Relaxed structures from a DFT study of atomic Si adsorbed on Si-terminated CoSi2(111) precovered with 16.1 Si per nm²

They can include metastable forms and reference structures, such as a clean host or a free molecule. Learned potentials proposed many of the starting structures, and made any amorphous part.

A slab (Co36Si91), relaxed in rev-vdW-DF2 with the first 54 atoms held:
127
Lattice="11.3475 0 0 -5.6737 9.8272 0 0 0 27.5" pbc="T T F"
Si 0 2.184 6
Si 3.783 2.184 6
Si 7.565 2.184 6
Si -1.891 5.46 6
Si 1.891 5.46 6
Si 5.674 5.46 6
Si -3.782 8.735 6
Si 0 8.735 6
Si 3.783 8.735 6
Co 1.891 1.092 6.772
Co 5.674 1.092 6.772
Co 9.456 1.092 6.772
Co 0 4.368 6.772
Co 3.783 4.368 6.772
Co 7.565 4.368 6.772
Co -1.891 7.643 6.772
Co 1.891 7.643 6.772
Co 5.674 7.643 6.772
Si 0 0 7.544
Si 3.783 0 7.544
Si 7.565 0 7.544
Si -1.891 3.276 7.544
Si 1.891 3.276 7.544
Si 5.674 3.276 7.544
Si -3.783 6.552 7.544
Si 0 6.552 7.544
Si 3.783 6.552 7.544
Si 1.891 1.092 9.088
Si 5.674 1.092 9.088
Si 9.456 1.092 9.088
Si 0 4.368 9.088
Si 3.783 4.368 9.088
Si 7.565 4.368 9.088
Si -1.891 7.643 9.088
Si 1.891 7.643 9.088
Si 5.674 7.643 9.088
Co 0 0 9.861
Co 3.783 0 9.861
Co 7.565 0 9.861
Co -1.891 3.276 9.861
Co 1.891 3.276 9.861
Co 5.674 3.276 9.861
Co -3.783 6.552 9.861
Co 0 6.552 9.861
Co 3.783 6.552 9.861
Si 0 2.184 10.633
Si 3.783 2.184 10.633
Si 7.565 2.184 10.633
Si -1.891 5.46 10.633
Si 1.891 5.46 10.633
Si 5.674 5.46 10.633
Si -3.782 8.735 10.633
Si 0 8.735 10.633
Si 3.783 8.735 10.633
Si -1.868 3.263 12.183
Si 1.915 3.253 12.184
Si 5.697 3.263 12.184
Si -3.76 6.538 12.184
Si 0.02 6.534 12.176
Si 3.809 6.536 12.178
Si -5.642 9.818 12.184
Si -1.875 9.818 12.184
Si 1.916 9.819 12.176
Co 1.913 5.433 12.941
Co 0.011 8.729 12.942
Co 3.816 8.729 12.941
Co 0.018 2.173 12.955
Co 3.806 2.173 12.958
Co 7.585 2.171 12.952
Co -1.87 5.448 12.952
Co 5.695 5.447 12.951
Co -3.761 8.72 12.958
Si 1.909 7.633 13.637
Si 1.908 1.082 13.719
Si 5.69 1.085 13.722
Si 9.474 1.085 13.721
Si 0.015 4.356 13.721
Si 3.803 4.356 13.72
Si 7.582 4.358 13.709
Si -1.877 7.633 13.722
Si 5.694 7.631 13.72
Si 7.577 2.191 15.244
Si -1.891 5.446 15.244
Si 1.903 5.422 15.224
Si 5.697 5.446 15.243
Si -0.014 8.743 15.225
Si 3.821 8.744 15.224
Si 0.007 2.179 15.255
Si 3.798 2.179 15.255
Si -3.771 8.725 15.255
Co 1.902 7.637 15.939
Co 1.902 1.086 16.066
Co 5.687 1.085 16.091
Co 9.463 1.084 16.091
Co 0.01 4.365 16.091
Co 3.795 4.364 16.091
Co 7.576 4.362 16.063
Co -1.878 7.636 16.091
Co 5.683 7.634 16.091
Si 0.017 6.549 16.674
Si 3.785 6.55 16.67
Si 1.901 9.814 16.674
Si -1.888 3.274 16.783
Si 1.9 3.267 16.789
Si 5.691 3.274 16.783
Si -3.772 6.537 16.783
Si -5.661 9.824 16.789
Si -1.886 9.824 16.791
Si 1.899 7.638 18.123
Si 1.899 1.087 18.388
Si 5.635 1.087 18.414
Si 9.51 1.084 18.415
Si 0.033 4.324 18.415
Si 3.769 4.321 18.413
Si 7.575 4.362 18.383
Si -1.907 7.678 18.414
Si 5.707 7.678 18.413
Si 0.024 6.555 19.337
Si 3.776 6.555 19.332
Si 1.9 9.804 19.337
Si -1.889 3.274 19.444
Si 5.693 3.275 19.45
Si -3.772 6.535 19.45
Si 0.037 0.009 19.477
Si 3.763 0.011 19.479
Si 1.901 3.238 19.477
Si 1.903 7.636 20.636

A slab (Co36Si91), relaxed in rev-vdW-DF2 with the first 54 atoms held:
127
Lattice="11.3475 0 0 -5.6737 9.8272 0 0 0 27.5" pbc="T T F"
Si 0 2.184 6
Si 3.783 2.184 6
Si 7.565 2.184 6
Si -1.891 5.46 6
Si 1.891 5.46 6
Si 5.674 5.46 6
Si -3.782 8.735 6
Si 0 8.735 6
Si 3.783 8.735 6
Co 1.891 1.092 6.772
Co 5.674 1.092 6.772
Co 9.456 1.092 6.772
Co 0 4.368 6.772
Co 3.783 4.368 6.772
Co 7.565 4.368 6.772
Co -1.891 7.643 6.772
Co 1.891 7.643 6.772
Co 5.674 7.643 6.772
Si 0 0 7.544
Si 3.783 0 7.544
Si 7.565 0 7.544
Si -1.891 3.276 7.544
Si 1.891 3.276 7.544
Si 5.674 3.276 7.544
Si -3.783 6.552 7.544
Si 0 6.552 7.544
Si 3.783 6.552 7.544
Si 1.891 1.092 9.088
Si 5.674 1.092 9.088
Si 9.456 1.092 9.088
Si 0 4.368 9.088
Si 3.783 4.368 9.088
Si 7.565 4.368 9.088
Si -1.891 7.643 9.088
Si 1.891 7.643 9.088
Si 5.674 7.643 9.088
Co 0 0 9.861
Co 3.783 0 9.861
Co 7.565 0 9.861
Co -1.891 3.276 9.861
Co 1.891 3.276 9.861
Co 5.674 3.276 9.861
Co -3.783 6.552 9.861
Co 0 6.552 9.861
Co 3.783 6.552 9.861
Si 0 2.184 10.633
Si 3.783 2.184 10.633
Si 7.565 2.184 10.633
Si -1.891 5.46 10.633
Si 1.891 5.46 10.633
Si 5.674 5.46 10.633
Si -3.782 8.735 10.633
Si 0 8.735 10.633
Si 3.783 8.735 10.633
Si -1.865 3.278 12.186
Si 1.909 3.266 12.175
Si 5.706 3.267 12.175
Si -3.745 6.53 12.187
Si 0.011 6.528 12.186
Si 3.807 6.535 12.183
Si -5.648 9.814 12.183
Si -1.868 9.804 12.175
Si 1.913 9.815 12.183
Co 0.015 2.182 12.947
Co 3.805 2.171 12.919
Co 7.596 2.183 12.947
Co 1.9 5.448 12.947
Co 5.71 5.448 12.946
Co -3.755 8.71 12.946
Co 0.016 8.709 12.947
Co 3.804 8.723 12.947
Co -1.871 5.448 13.008
Si 1.907 1.08 13.668
Si 5.695 1.08 13.667
Si 9.474 1.083 13.706
Si 3.801 4.36 13.668
Si 1.908 7.633 13.706
Si 5.693 7.632 13.706
Si 0.017 4.358 13.756
Si 7.581 4.357 13.756
Si -1.874 7.634 13.756
Si -0.008 2.182 15.237
Si 3.796 2.176 15.191
Si 7.599 2.184 15.238
Si 1.889 5.467 15.237
Si 5.703 5.467 15.237
Si -3.774 8.706 15.237
Si 0.017 8.706 15.238
Si 3.796 8.728 15.238
Si -1.879 5.452 15.318
Co 1.897 1.08 15.993
Co 5.693 1.081 15.992
Co 3.795 4.369 15.993
Co 9.468 1.088 16.061
Co 1.9 7.635 16.061
Co 5.689 7.635 16.061
Co 0.035 4.348 16.16
Co 7.554 4.347 16.161
Co -1.879 7.663 16.161
Si 3.794 0.035 16.675
Si 1.939 3.248 16.668
Si 5.649 3.249 16.675
Si 3.794 6.551 16.738
Si -5.667 9.817 16.738
Si 1.906 9.819 16.738
Si -1.88 3.257 16.832
Si -3.783 6.552 16.831
Si 0.022 6.551 16.832
Si 1.854 1.06 18.262
Si 5.725 1.062 18.259
Si 3.791 4.415 18.262
Si 9.464 1.087 18.382
Si 1.899 7.638 18.382
Si 5.682 7.638 18.383
Si 0 4.367 18.499
Si 7.59 4.37 18.499
Si -1.881 7.62 18.499
Si 3.79 0.092 19.33
Si 1.996 3.214 19.333
Si 5.597 3.223 19.33
Si 7.564 0 19.415
Si 3.792 6.54 19.413
Si -5.66 9.824 19.413
Si 9.468 3.236 19.487
Si 0.04 6.561 19.487
Si 7.545 6.562 19.487
Si 3.807 2.169 20.77
